Relaxed structures from a DFT study of Au on Si's site next to In on Si's site in Si (Fd-3m)

They can include metastable forms and reference structures, such as a clean host or a free molecule. Learned potentials proposed many of the starting structures, and made any amorphous part.

A periodic cell (AuInSi214, charge -2), relaxed in HSE06:
216
Lattice="16.3327 0 0 0 0 16.3327 0 -16.3327 0" pbc="T T T"
Si 0.683 -15.653 0.682
Si 11.578 -15.656 0.668
Si 6.14 -15.647 0.689
Si 3.407 -12.923 0.684
Si 8.851 -12.931 0.676
Si 14.294 -12.94 0.668
Si 0.681 -10.208 0.681
Si 6.124 -10.206 0.683
Si 11.569 -10.213 0.676
Si 3.399 -7.479 0.694
Si 8.844 -7.486 0.683
Si 14.286 -7.502 0.689
Si 0.679 -4.764 0.688
Si 6.118 -4.761 0.694
Si 11.562 -4.769 0.684
Si 3.403 -2.041 0.688
Si 8.847 -2.042 0.68
Si 14.292 -2.045 0.681
Si 4.768 -14.288 2.041
Si 10.214 -14.295 2.03
Si 15.653 -14.291 2.041
Si 2.047 -11.552 2.034
Si 7.487 -11.569 2.04
Si 12.933 -11.576 2.03
Si 15.653 -8.851 2.039
Si 4.763 -8.841 2.048
Si 10.208 -8.849 2.04
Si 7.48 -6.125 2.048
Si 12.927 -6.13 2.042
Si 10.19 -3.408 2.034
Si 15.651 -3.402 2.05
Si 2.04 -0.68 2.05
Si 7.49 -0.682 2.038
Si 12.93 -0.682 2.04
Si 2.04 -6.116 2.058
Si 4.755 -3.401 2.058
Si 14.298 -15.659 3.408
Si 3.405 -15.644 3.403
Si 8.839 -15.647 3.387
Si 0.683 -12.904 3.376
Si 6.123 -12.924 3.405
Si 11.571 -12.932 3.393
Si 3.399 -10.195 3.41
Si 8.844 -10.206 3.403
Si 14.286 -10.201 3.388
Si 0.671 -7.488 3.401
Si 6.115 -7.476 3.412
Si 11.562 -7.484 3.405
Si 8.834 -4.761 3.41
Si 14.282 -4.767 3.403
Si 3.382 -4.743 3.432
Si 0.676 -2.037 3.416
Si 6.128 -2.033 3.4
Si 11.542 -2.044 3.376
Si 2.038 -14.254 4.73
Si 15.653 -11.544 4.739
Si 12.892 -3.4 4.73
Si 10.182 -0.682 4.739
Si 7.486 -14.288 4.759
Si 12.929 -14.29 4.757
Si 4.762 -11.559 4.766
Si 10.209 -11.571 4.757
Si 2.04 -8.831 4.773
Si 7.48 -8.841 4.764
Si 12.927 -8.848 4.759
Si 4.751 -6.113 4.776
Si 10.197 -6.123 4.766
Si 15.652 -6.127 4.762
Si 2.022 -3.383 4.808
Si 7.47 -3.401 4.773
Si 4.767 -0.681 4.761
Si 15.652 -0.681 4.785
Si 11.532 -15.652 6.09
Si 0.705 -15.604 6.087
Si 6.125 -15.644 6.122
Si 3.406 -12.924 6.122
Si 8.844 -12.923 6.12
Si 14.291 -12.894 6.09
Si 0.679 -10.201 6.125
Si 6.118 -10.195 6.128
Si 11.562 -10.205 6.121
Si 3.382 -7.457 6.146
Si 8.834 -7.479 6.128
Si 14.282 -7.486 6.122
Si 11.562 -4.767 6.122
Si 0.622 -4.741 6.148
Si 6.095 -4.743 6.146
Si 14.242 -2.066 6.087
Si 3.382 -1.983 6.146
Si 8.839 -2.041 6.125
Si 15.651 -14.248 7.422
Si 12.885 -0.68 7.422
Si 4.798 -14.254 7.489
Si 10.201 -14.289 7.478
Si 2.041 -11.567 7.487
Si 7.494 -11.552 7.481
Si 12.927 -11.563 7.478
Si 10.19 -8.855 7.481
Si 4.754 -8.831 7.488
Si 15.651 -8.839 7.487
Si 12.892 -6.16 7.489
Si 2.021 -6.081 7.506
Si 7.47 -6.116 7.488
Si 4.72 -3.383 7.506
Si 10.205 -3.403 7.487
Si 15.525 -3.413 7.476
Si 7.478 -0.68 7.487
Si 2.054 -0.554 7.473
Au 0.939 -2.299 8.589
Si 14.241 -15.603 8.689
Si 8.846 -15.653 8.844
Si 3.441 -15.604 8.823
Si 0.683 -12.937 8.844
Si 6.151 -12.904 8.844
Si 11.567 -12.928 8.842
Si 3.403 -10.201 8.848
Si 8.847 -10.208 8.847
Si 14.292 -10.208 8.844
Si 11.542 -7.513 8.845
Si 8.839 -4.764 8.848
Si 14.241 -4.802 8.823
Si 11.575 -2.045 8.845
Si 0.676 -7.473 8.852
Si 6.126 -7.488 8.856
Si 3.379 -4.741 8.906
Si 6.111 -2.037 8.852
Si 7.487 -14.291 10.208
Si 12.944 -14.305 10.165
Si 2.105 -14.248 10.209
Si 10.208 -11.57 10.201
Si 15.659 -11.571 10.202
Si 4.788 -11.544 10.207
Si 7.489 -8.851 10.207
Si 2.04 -8.839 10.209
Si 12.93 -8.849 10.208
Si 10.182 -6.151 10.207
Si 4.765 -6.127 10.208
Si 15.652 -6.104 10.208
Si 12.885 -3.467 10.209
Si 7.478 -3.402 10.209
Si 4.742 -0.681 10.208
Si 10.21 -0.687 10.202
In 15.701 -0.732 10.16
Si 2.051 -3.413 10.336
Si 11.599 -15.673 11.549
Si 14.312 -12.96 11.549
Si 6.119 -15.659 11.563
Si 0.838 -15.603 11.619
Si 3.438 -12.894 11.569
Si 8.859 -12.94 11.566
Si 0.683 -10.208 11.568
Si 6.14 -10.201 11.574
Si 11.578 -10.221 11.566
Si 3.405 -7.486 11.578
Si 8.838 -7.502 11.574
Si 14.297 -7.481 11.563
Si 0.704 -4.803 11.619
Si 6.124 -4.767 11.578
Si 11.531 -4.8 11.57
Si 14.24 -2.201 11.62
Si 3.441 -2.066 11.619
Si 8.846 -2.045 11.568
Si 4.77 -14.29 12.932
Si 10.232 -14.308 12.914
Si 15.696 -14.305 12.917
Si 2.05 -11.563 12.933
Si 7.497 -11.576 12.927
Si 12.946 -11.593 12.914
Si 10.214 -8.859 12.927
Si 4.768 -8.848 12.933
Si 15.653 -8.849 12.93
Si 7.486 -6.13 12.933
Si 12.929 -6.132 12.932
Si 10.202 -3.411 12.933
Si 7.487 -0.681 12.93
Si 12.944 -0.725 12.917
Si 2.038 -6.16 12.969
Si 15.651 -3.467 12.976
Si 4.798 -3.4 12.969
Si 2.105 -0.68 12.975
Si 3.438 -15.652 14.328
Si 8.859 -15.656 14.282
Si 14.312 -15.673 14.261
Si 0.686 -12.928 14.294
Si 6.134 -12.932 14.289
Si 11.579 -12.941 14.281
Si 3.407 -10.205 14.298
Si 8.851 -10.213 14.291
Si 14.294 -10.221 14.282
Si 0.683 -7.513 14.318
Si 6.123 -7.484 14.298
Si 11.571 -7.496 14.289
Si 3.406 -4.767 14.298
Si 8.844 -4.768 14.298
Si 14.291 -4.8 14.329
Si 0.683 -2.045 14.285
Si 6.151 -2.044 14.318
Si 11.567 -2.047 14.293
Si 7.497 -14.295 15.646
Si 12.946 -14.308 15.629
Si 10.216 -11.577 15.645
Si 12.933 -8.859 15.646
Si 2.05 -14.289 15.659
Si 4.771 -11.571 15.651
Si 15.66 -11.57 15.652
Si 2.047 -8.856 15.67
Si 7.487 -8.849 15.653
Si 15.653 -6.151 15.678
Si 4.762 -6.123 15.663
Si 10.209 -6.132 15.651
Si 2.041 -3.403 15.655
Si 7.494 -3.408 15.67
Si 12.927 -3.411 15.659
Si 4.789 -0.682 15.678
Si 10.209 -0.689 15.652
Si 15.659 -0.687 15.651

A periodic cell (AuInSi214, charge -1, net moment 1 μB), relaxed in HSE06:
216
Lattice="16.3327 0 0 0 0 16.3327 0 -16.3327 0" pbc="T T T"
Si 6.125 -15.652 0.669
Si 0.68 -15.649 0.674
Si 11.562 -15.648 0.67
Si 3.403 -12.932 0.67
Si 8.846 -12.929 0.677
Si 14.286 -12.917 0.666
Si 0.68 -10.212 0.676
Si 6.125 -10.208 0.68
Si 11.569 -10.204 0.684
Si 3.408 -7.489 0.683
Si 8.85 -7.485 0.687
Si 14.291 -7.48 0.693
Si 0.683 -4.763 0.683
Si 6.142 -4.767 0.678
Si 11.571 -4.761 0.696
Si 3.406 -2.041 0.676
Si 8.85 -2.039 0.677
Si 14.289 -2.039 0.68
Si 4.768 -14.289 2.03
Si 10.21 -14.285 2.038
Si 15.653 -14.263 2.012
Si 2.05 -11.553 2.022
Si 7.489 -11.565 2.04
Si 12.933 -11.559 2.043
Si 4.772 -8.842 2.045
Si 10.215 -8.839 2.048
Si 15.658 -8.85 2.038
Si 2.049 -6.124 2.04
Si 4.788 -3.399 2.021
Si 10.202 -3.396 2.045
Si 15.656 -3.396 2.041
Si 2.043 -0.678 2.037
Si 7.494 -0.675 2.029
Si 12.922 -0.672 2.031
Si 7.497 -6.121 2.051
Si 12.942 -6.111 2.062
Si 3.407 -15.644 3.391
Si 8.847 -15.646 3.396
Si 14.282 -15.611 3.356
Si 0.68 -12.891 3.365
Si 6.125 -12.928 3.396
Si 11.568 -12.919 3.4
Si 3.408 -10.205 3.398
Si 8.85 -10.201 3.402
Si 14.291 -10.195 3.408
Si 0.686 -7.491 3.397
Si 6.132 -7.48 3.408
Si 11.575 -7.475 3.413
Si 3.436 -4.758 3.372
Si 8.852 -4.757 3.417
Si 14.308 -4.746 3.426
Si 0.68 -2.035 3.401
Si 6.142 -2.036 3.387
Si 11.563 -2.035 3.397
Si 2.049 -14.232 4.705
Si 2.096 -3.394 4.72
Si 4.782 -0.676 4.74
Si 15.644 -0.612 4.702
Si 7.489 -14.285 4.759
Si 12.925 -14.281 4.758
Si 4.773 -11.561 4.759
Si 10.212 -11.557 4.764
Si 15.653 -11.56 4.759
Si 2.049 -8.848 4.764
Si 7.497 -8.837 4.767
Si 12.942 -8.825 4.776
Si 4.767 -6.121 4.766
Si 10.227 -6.107 4.781
Si 15.686 -6.118 4.769
Si 7.479 -3.399 4.771
Si 12.938 -3.364 4.768
Si 10.202 -0.673 4.762
Si 0.674 -15.56 6.029
Si 6.127 -15.646 6.116
Si 11.533 -15.615 6.122
Si 3.408 -12.92 6.114
Si 8.841 -12.914 6.119
Si 14.285 -12.919 6.121
Si 0.683 -10.205 6.124
Si 6.142 -10.21 6.121
Si 11.571 -10.192 6.126
Si 3.436 -7.516 6.129
Si 8.852 -7.47 6.13
Si 14.308 -7.462 6.142
Si 0.841 -4.827 6.06
Si 6.105 -4.749 6.139
Si 11.597 -4.744 6.144
Si 3.407 -2.008 6.097
Si 8.845 -2.037 6.127
Si 14.236 -1.88 6.056
Si 2.024 -0.568 7.333
Si 4.775 -14.277 7.479
Si 10.183 -14.268 7.486
Si 15.65 -14.282 7.472
Si 2.044 -11.568 7.483
Si 7.491 -11.563 7.486
Si 12.924 -11.561 7.484
Si 4.788 -8.867 7.489
Si 10.202 -8.843 7.492
Si 15.656 -8.846 7.491
Si 2.096 -6.168 7.493
Si 7.479 -6.117 7.489
Si 12.938 -6.119 7.523
Si 4.725 -3.389 7.498
Si 10.209 -3.397 7.491
In 15.663 -3.388 7.5
Si 7.477 -0.68 7.486
Si 12.885 -0.625 7.477
Si 8.841 -15.652 8.846
Si 3.39 -15.649 8.795
Si 14.282 -15.641 8.838
Si 0.679 -12.931 8.84
Si 6.132 -12.923 8.84
Si 11.56 -12.922 8.845
Si 3.406 -10.211 8.847
Si 8.85 -10.21 8.848
Si 14.289 -10.207 8.849
Si 6.11 -2.043 8.845
Si 11.576 -2.041 8.847
Si 0.68 -7.486 8.853
Si 6.142 -7.501 8.852
Si 11.563 -7.491 8.853
Si 3.407 -4.79 8.879
Si 8.845 -4.761 8.85
Si 14.236 -4.831 9.008
Au 1.019 -1.854 9.033
Si 2.037 -14.308 10.187
Si 7.471 -14.301 10.206
Si 12.923 -14.283 10.201
Si 4.762 -11.578 10.206
Si 10.2 -11.574 10.21
Si 15.652 -11.571 10.206
Si 2.043 -8.851 10.21
Si 7.494 -8.859 10.213
Si 12.922 -8.857 10.216
Si 4.782 -6.147 10.212
Si 10.202 -6.126 10.215
Si 7.477 -3.402 10.208
Si 4.717 -0.7 10.188
Si 10.207 -0.683 10.205
Si 15.6 -0.681 10.207
Si 15.644 -6.186 10.275
Si 2.023 -3.554 10.32
Si 12.885 -3.411 10.263
Si 0.671 -15.671 11.549
Si 6.094 -15.671 11.549
Si 11.573 -15.656 11.564
Si 3.394 -12.945 11.556
Si 8.839 -12.942 11.565
Si 14.29 -12.933 11.566
Si 0.68 -10.214 11.571
Si 6.125 -10.218 11.568
Si 11.562 -10.217 11.572
Si 3.407 -7.496 11.576
Si 8.847 -7.492 11.574
Si 14.282 -7.532 11.61
Si 6.127 -4.771 11.574
Si 11.533 -4.766 11.605
Si 3.39 -2.092 11.571
Si 14.282 -2.05 11.58
Si 8.841 -2.042 11.568
Si 0.674 -4.858 11.66
Si 4.756 -14.3 12.921
Si 10.206 -14.297 12.923
Si 15.654 -14.298 12.922
Si 2.043 -11.579 12.923
Si 7.487 -11.576 12.929
Si 12.929 -11.575 12.931
Si 4.768 -8.858 12.931
Si 10.21 -8.849 12.936
Si 7.489 -6.129 12.936
Si 12.925 -6.129 12.94
Si 4.774 -3.409 12.943
Si 15.65 -3.416 12.939
Si 2.037 -0.7 12.913
Si 7.471 -0.682 12.919
Si 12.923 -0.687 12.938
Si 15.653 -8.875 12.957
Si 2.049 -6.183 12.988
Si 10.183 -3.402 12.952
Si 3.394 -15.664 14.276
Si 8.839 -15.656 14.279
Si 14.29 -15.654 14.287
Si 0.68 -12.936 14.284
Si 6.121 -12.938 14.283
Si 11.564 -12.934 14.286
Si 3.403 -10.218 14.288
Si 8.846 -10.211 14.292
Si 14.286 -10.221 14.304
Si 0.68 -7.522 14.329
Si 6.125 -7.491 14.292
Si 11.568 -7.488 14.301
Si 3.408 -4.774 14.301
Si 8.841 -4.768 14.307
Si 14.285 -4.766 14.302
Si 0.679 -2.047 14.29
Si 6.131 -2.048 14.297
Si 11.56 -2.043 14.299
Si 2.043 -14.297 15.641
Si 7.487 -14.292 15.644
Si 12.929 -14.289 15.646
Si 4.767 -11.573 15.647
Si 15.655 -11.573 15.647
Si 4.762 -0.681 15.643
Si 10.2 -0.677 15.647
Si 15.652 -0.682 15.649
Si 10.21 -11.568 15.652
Si 2.05 -8.866 15.667
Si 7.489 -8.847 15.655
Si 12.933 -8.845 15.661
Si 4.773 -6.128 15.659
Si 10.212 -6.124 15.664
Si 15.652 -6.128 15.66
Si 2.044 -3.405 15.652
Si 7.491 -3.402 15.657
Si 12.924 -3.403 15.66

A periodic cell (AuInSi214, net moment 2 μB), relaxed in HSE06:
216
Lattice="16.3327 0 0 0 0 16.3327 0 -16.3327 0" pbc="T T T"
Si 0.678 -15.655 0.683
Si 6.127 -15.653 0.683
Si 11.553 -15.654 0.697
Si 3.396 -12.937 0.668
Si 8.839 -12.931 0.677
Si 14.286 -12.928 0.686
Si 0.679 -10.206 0.683
Si 6.121 -10.212 0.676
Si 11.564 -10.209 0.68
Si 3.402 -7.493 0.677
Si 8.845 -7.487 0.681
Si 14.286 -7.494 0.695
Si 0.679 -4.78 0.697
Si 6.124 -4.769 0.68
Si 11.568 -4.765 0.689
Si 3.405 -2.047 0.686
Si 8.839 -2.046 0.695
Si 14.289 -2.044 0.686
Si 4.76 -14.291 2.034
Si 10.198 -14.286 2.046
Si 15.65 -14.29 2.042
Si 2.042 -11.573 2.034
Si 7.483 -11.568 2.039
Si 12.926 -11.563 2.043
Si 4.765 -8.849 2.039
Si 10.208 -8.845 2.044
Si 15.652 -8.846 2.042
Si 2.047 -6.135 2.046
Si 7.488 -6.125 2.044
Si 4.769 -3.407 2.043
Si 15.653 -3.404 2.046
Si 2.042 -0.682 2.042
Si 7.486 -0.681 2.042
Si 12.928 -0.68 2.046
Si 12.931 -6.121 2.051
Si 10.211 -3.402 2.051
Si 3.405 -15.652 3.398
Si 8.844 -15.651 3.4
Si 14.29 -15.65 3.403
Si 0.681 -12.927 3.398
Si 6.121 -12.931 3.395
Si 11.563 -12.926 3.4
Si 3.402 -10.211 3.395
Si 8.845 -10.207 3.401
Si 14.286 -10.193 3.395
Si 0.681 -7.489 3.4
Si 6.126 -7.487 3.401
Si 11.568 -7.482 3.406
Si 3.407 -4.769 3.4
Si 8.851 -4.765 3.406
Si 14.292 -4.759 3.412
Si 0.683 -2.043 3.403
Si 6.139 -2.046 3.395
Si 11.574 -2.04 3.412
Si 15.653 -11.545 4.739
Si 4.788 -0.679 4.739
Si 2.042 -14.291 4.759
Si 7.49 -14.286 4.753
Si 12.926 -14.285 4.758
Si 4.764 -11.568 4.757
Si 10.208 -11.563 4.764
Si 2.047 -8.843 4.754
Si 7.488 -8.845 4.763
Si 12.931 -8.838 4.767
Si 4.77 -6.124 4.764
Si 10.213 -6.119 4.769
Si 15.656 -6.129 4.759
Si 2.048 -3.406 4.758
Si 7.495 -3.402 4.767
Si 12.941 -3.392 4.781
Si 10.204 -0.676 4.759
Si 15.655 -0.678 4.762
Si 0.682 -15.651 6.121
Si 6.141 -15.654 6.109
Si 11.56 -15.646 6.116
Si 3.404 -12.929 6.118
Si 8.844 -12.926 6.119
Si 14.286 -12.892 6.086
Si 0.679 -10.191 6.109
Si 6.124 -10.208 6.12
Si 11.568 -10.199 6.124
Si 3.407 -7.488 6.119
Si 8.851 -7.482 6.124
Si 14.292 -7.476 6.13
Si 0.686 -4.773 6.116
Si 6.134 -4.765 6.124
Si 11.576 -4.757 6.132
Si 3.441 -2.046 6.086
Si 8.857 -2.04 6.13
Si 14.306 -2.027 6.145
Si 15.648 -14.237 7.43
Si 2.095 -0.685 7.43
Si 4.788 -14.285 7.462
Si 10.202 -14.285 7.482
Si 7.488 -11.563 7.482
Si 12.927 -11.561 7.482
Si 2.048 -11.545 7.462
Si 4.769 -8.845 7.482
Si 10.212 -8.838 7.487
Si 15.653 -8.842 7.484
Si 2.048 -6.131 7.482
Si 7.495 -6.121 7.487
Si 12.941 -6.108 7.497
Si 4.772 -3.406 7.482
Si 10.225 -3.392 7.497
Si 15.68 -3.403 7.485
Si 7.49 -0.68 7.484
Si 12.929 -0.652 7.485
Si 3.437 -15.664 8.806
Si 8.848 -15.65 8.846
Si 14.216 -15.489 8.772
Si 0.669 -12.896 8.806
Si 6.13 -12.928 8.842
Si 11.53 -12.892 8.842
Si 3.405 -10.203 8.842
Si 8.839 -10.193 8.842
Si 14.289 -10.203 8.844
Si 0.683 -7.485 8.846
Si 6.139 -7.493 8.842
Si 11.574 -7.476 8.848
Si 3.441 -4.802 8.842
Si 8.856 -4.759 8.848
Si 0.844 -2.116 8.772
Si 6.13 -2.044 8.844
Si 14.306 -4.744 8.862
Si 11.589 -2.027 8.862
Si 2.099 -14.233 10.085
Si 7.486 -14.29 10.206
Si 12.874 -14.237 10.203
Si 4.772 -11.561 10.199
Si 15.65 -11.563 10.206
Si 10.184 -11.545 10.209
Si 2.042 -8.847 10.206
Si 7.486 -8.846 10.208
Si 12.928 -8.842 10.209
Si 4.788 -6.149 10.209
Si 10.204 -6.129 10.212
Si 15.655 -6.127 10.211
Si 2.095 -3.458 10.203
Si 7.49 -3.404 10.209
Si 12.929 -3.403 10.236
Si 4.77 -0.682 10.206
Si 10.206 -0.678 10.211
In 15.634 -0.698 10.191
Si 6.127 -15.654 11.567
Si 11.565 -15.651 11.57
Si 3.404 -12.929 11.553
Si 8.842 -12.927 11.569
Si 14.25 -12.895 11.557
Si 0.678 -10.206 11.567
Si 6.127 -10.206 11.568
Si 11.553 -10.192 11.567
Si 3.405 -7.49 11.569
Si 8.844 -7.489 11.57
Si 14.29 -7.485 11.571
Si 0.682 -4.768 11.57
Si 6.141 -4.78 11.567
Si 11.56 -4.773 11.575
Si 3.437 -2.083 11.557
Si 8.848 -2.043 11.571
Si 14.216 -2.117 11.733
Au 0.893 -15.439 11.782
Si 4.753 -14.302 12.92
Si 10.203 -14.291 12.93
Si 2.031 -11.58 12.92
Si 7.478 -11.573 12.93
Si 12.906 -11.545 12.936
Si 4.759 -8.855 12.93
Si 10.198 -8.843 12.936
Si 15.651 -8.847 12.931
Si 2.042 -6.129 12.93
Si 7.49 -6.135 12.936
Si 12.926 -6.131 12.937
Si 4.788 -3.427 12.936
Si 10.202 -3.406 12.937
Si 7.486 -0.682 12.931
Si 15.529 -14.233 12.988
Si 15.648 -3.458 12.984
Si 2.1 -0.804 12.988
Si 12.874 -0.685 12.984
Si 3.404 -15.668 14.292
Si 8.842 -15.652 14.294
Si 14.25 -15.664 14.326
Si 0.664 -12.929 14.292
Si 6.112 -12.937 14.284
Si 11.562 -12.929 14.292
Si 3.396 -10.22 14.284
Si 8.839 -10.211 14.291
Si 14.286 -10.203 14.293
Si 0.681 -7.49 14.294
Si 6.121 -7.493 14.291
Si 11.563 -7.488 14.295
Si 3.404 -4.77 14.292
Si 8.844 -4.769 14.295
Si 14.286 -4.802 14.329
Si 0.669 -2.083 14.326
Si 6.13 -2.046 14.293
Si 11.53 -2.046 14.329
Si 2.031 -14.302 15.642
Si 7.478 -14.291 15.648
Si 4.758 -11.574 15.647
Si 2.042 -8.855 15.648
Si 12.905 -14.285 15.677
Si 10.201 -11.569 15.653
Si 15.643 -11.561 15.66
Si 7.483 -8.849 15.653
Si 12.926 -8.845 15.658
Si 4.764 -6.132 15.653
Si 10.208 -6.125 15.658
Si 15.653 -6.149 15.676
Si 2.047 -3.427 15.677
Si 7.487 -3.407 15.658
Si 12.926 -3.406 15.66
Si 4.772 -0.689 15.66
Si 10.183 -0.68 15.676
Si 15.65 -0.682 15.658

A periodic cell (AuInSi214, charge +1, net moment 1 μB), relaxed in HSE06:
216
Lattice="16.3327 0 0 0 0 16.3327 0 -16.3327 0" pbc="T T T"
Si 0.68 -15.652 0.68
Si 11.572 -15.653 0.674
Si 6.127 -15.648 0.674
Si 3.407 -12.926 0.677
Si 8.847 -12.931 0.68
Si 14.29 -12.936 0.673
Si 0.68 -10.21 0.676
Si 6.124 -10.206 0.681
Si 11.566 -10.213 0.682
Si 3.401 -7.482 0.687
Si 8.843 -7.487 0.684
Si 14.283 -7.497 0.692
Si 0.678 -4.763 0.683
Si 6.119 -4.764 0.689
Si 11.56 -4.769 0.689
Si 3.402 -2.04 0.681
Si 8.843 -2.043 0.684
Si 14.288 -2.044 0.683
Si 4.77 -14.287 2.034
Si 10.212 -14.292 2.036
Si 15.652 -14.288 2.036
Si 2.047 -11.555 2.029
Si 7.488 -11.567 2.039
Si 12.931 -11.575 2.037
Si 15.652 -8.854 2.039
Si 4.765 -8.842 2.042
Si 10.207 -8.848 2.042
Si 2.041 -6.117 2.046
Si 7.482 -6.125 2.045
Si 12.925 -6.128 2.045
Si 4.759 -3.4 2.048
Si 10.193 -3.406 2.039
Si 15.65 -3.402 2.042
Si 2.044 -0.677 2.04
Si 7.488 -0.678 2.039
Si 12.927 -0.679 2.038
Si 14.293 -15.652 3.397
Si 3.41 -15.646 3.392
Si 8.853 -15.648 3.4
Si 0.681 -12.906 3.375
Si 6.128 -12.926 3.4
Si 11.569 -12.932 3.4
Si 3.404 -10.199 3.401
Si 8.846 -10.206 3.403
Si 14.286 -10.207 3.395
Si 0.679 -7.488 3.393
Si 6.121 -7.481 3.406
Si 11.564 -7.486 3.405
Si 3.394 -4.753 3.415
Si 8.838 -4.764 3.408
Si 14.287 -4.764 3.4
Si 0.681 -2.039 3.398
Si 6.131 -2.038 3.396
Si 11.55 -2.039 3.384
Si 2.054 -14.248 4.718
Si 15.661 -11.553 4.748
Si 12.896 -3.405 4.732
Si 4.778 -0.673 4.749
Si 7.493 -14.287 4.757
Si 12.936 -14.292 4.761
Si 4.77 -11.559 4.757
Si 10.211 -11.57 4.76
Si 12.927 -8.85 4.759
Si 2.044 -8.834 4.76
Si 7.485 -8.842 4.762
Si 4.76 -6.116 4.767
Si 10.201 -6.125 4.764
Si 15.646 -6.135 4.753
Si 2.03 -3.388 4.778
Si 7.48 -3.4 4.768
Si 10.21 -0.683 4.766
Si 15.656 -0.677 4.756
Si 0.693 -15.597 6.06
Si 6.135 -15.646 6.118
Si 11.574 -15.643 6.13
Si 3.411 -12.918 6.116
Si 8.85 -12.926 6.121
Si 14.284 -12.901 6.101
Si 0.683 -10.195 6.116
Si 6.126 -10.199 6.123
Si 11.564 -10.206 6.121
Si 3.398 -7.471 6.129
Si 8.84 -7.482 6.126
Si 14.286 -7.491 6.12
Si 0.663 -4.77 6.121
Si 6.112 -4.753 6.133
Si 11.563 -4.765 6.124
Si 3.412 -2.018 6.115
Si 8.846 -2.04 6.125
Si 14.251 -2.04 6.076
Si 15.695 -14.239 7.438
Si 15.487 -3.495 7.408
Si 2.132 -0.512 7.395
Si 10.208 -14.291 7.487
Si 4.809 -14.248 7.473
Si 7.499 -11.555 7.48
Si 12.931 -11.561 7.484
Si 2.057 -11.545 7.471
Si 10.195 -8.855 7.482
Si 4.767 -8.834 7.483
Si 15.651 -8.844 7.482
Si 12.891 -6.165 7.479
Si 2.031 -6.113 7.496
Si 7.481 -6.117 7.486
Si 4.749 -3.388 7.497
Si 10.206 -3.403 7.485
Si 7.487 -0.677 7.484
Si 12.942 -0.701 7.492
Si 8.847 -15.652 8.847
Si 3.467 -15.597 8.834
Si 14.285 -15.546 8.76
Si 0.692 -12.89 8.835
Si 6.152 -12.906 8.846
Si 11.566 -12.923 8.837
Si 3.411 -10.195 8.844
Si 8.851 -10.21 8.847
Si 14.29 -10.2 8.844
Si 0.68 -7.49 8.847
Si 6.134 -7.488 8.848
Si 11.545 -7.509 8.85
Si 8.844 -4.763 8.849
In 0.721 -2.064 8.806
Si 6.129 -2.039 8.847
Si 3.406 -4.77 8.864
Si 14.239 -4.826 8.85
Si 11.565 -2.044 8.856
Si 7.491 -14.288 10.207
Si 12.934 -14.282 10.217
Si 2.089 -14.239 10.165
Si 4.779 -11.553 10.199
Si 10.21 -11.57 10.212
Si 15.655 -11.554 10.205
Si 7.488 -8.854 10.208
Si 12.924 -8.85 10.209
Si 2.046 -8.844 10.209
Si 4.775 -6.135 10.214
Si 10.185 -6.146 10.206
Si 15.65 -6.14 10.21
Si 12.88 -3.465 10.196
Si 7.485 -3.402 10.21
Si 4.771 -0.677 10.203
Si 10.204 -0.682 10.21
Si 2.119 -3.495 10.373
Au 15.432 -0.558 10.428
Si 6.13 -15.652 11.567
Si 11.575 -15.666 11.565
Si 0.767 -15.546 11.575
Si 3.426 -12.902 11.576
Si 8.854 -12.936 11.57
Si 14.295 -12.912 11.565
Si 0.683 -10.2 11.57
Si 6.132 -10.207 11.574
Si 11.568 -10.21 11.571
Si 3.407 -7.491 11.574
Si 8.836 -7.497 11.577
Si 14.287 -7.494 11.573
Si 0.677 -4.826 11.621
Si 6.127 -4.764 11.573
Si 11.533 -4.801 11.586
Si 3.451 -2.04 11.609
Si 8.844 -2.044 11.572
Si 14.193 -2.207 11.667
Si 4.766 -14.292 12.924
Si 10.218 -14.296 12.927
Si 15.642 -14.282 12.926
Si 2.043 -11.561 12.929
Si 7.49 -11.575 12.929
Si 12.927 -11.567 12.933
Si 4.768 -8.85 12.933
Si 10.204 -8.853 12.933
Si 15.651 -8.85 12.936
Si 7.482 -6.128 12.934
Si 12.924 -6.14 12.936
Si 10.196 -3.409 12.936
Si 2.035 -0.701 12.917
Si 7.489 -0.679 12.933
Si 12.914 -0.7 12.946
Si 2.048 -6.165 12.969
Si 15.663 -3.465 12.98
Si 4.795 -3.405 12.964
Si 8.853 -15.653 14.288
Si 14.294 -15.666 14.285
Si 3.398 -15.643 14.286
Si 0.69 -12.923 14.293
Si 6.128 -12.932 14.291
Si 11.571 -12.933 14.289
Si 3.406 -10.206 14.296
Si 8.845 -10.213 14.294
Si 14.289 -10.21 14.292
Si 0.678 -7.509 14.315
Si 6.122 -7.486 14.296
Si 11.562 -7.497 14.298
Si 3.404 -4.765 14.297
Si 8.839 -4.769 14.3
Si 14.274 -4.801 14.327
Si 11.549 -2.057 14.311
Si 0.671 -2.044 14.295
Si 6.144 -2.039 14.31
Si 7.491 -14.292 15.647
Si 12.933 -14.296 15.642
Si 4.768 -11.57 15.649
Si 4.761 -0.683 15.65
Si 2.04 -14.291 15.652
Si 10.209 -11.573 15.651
Si 15.648 -11.57 15.65
Si 2.046 -8.855 15.665
Si 12.927 -8.853 15.656
Si 7.485 -8.848 15.653
Si 4.763 -6.125 15.659
Si 10.205 -6.129 15.655
Si 15.654 -6.146 15.675
Si 2.042 -3.403 15.654
Si 7.488 -3.406 15.667
Si 12.924 -3.409 15.664
Si 10.2 -0.681 15.66
Si 15.65 -0.682 15.656
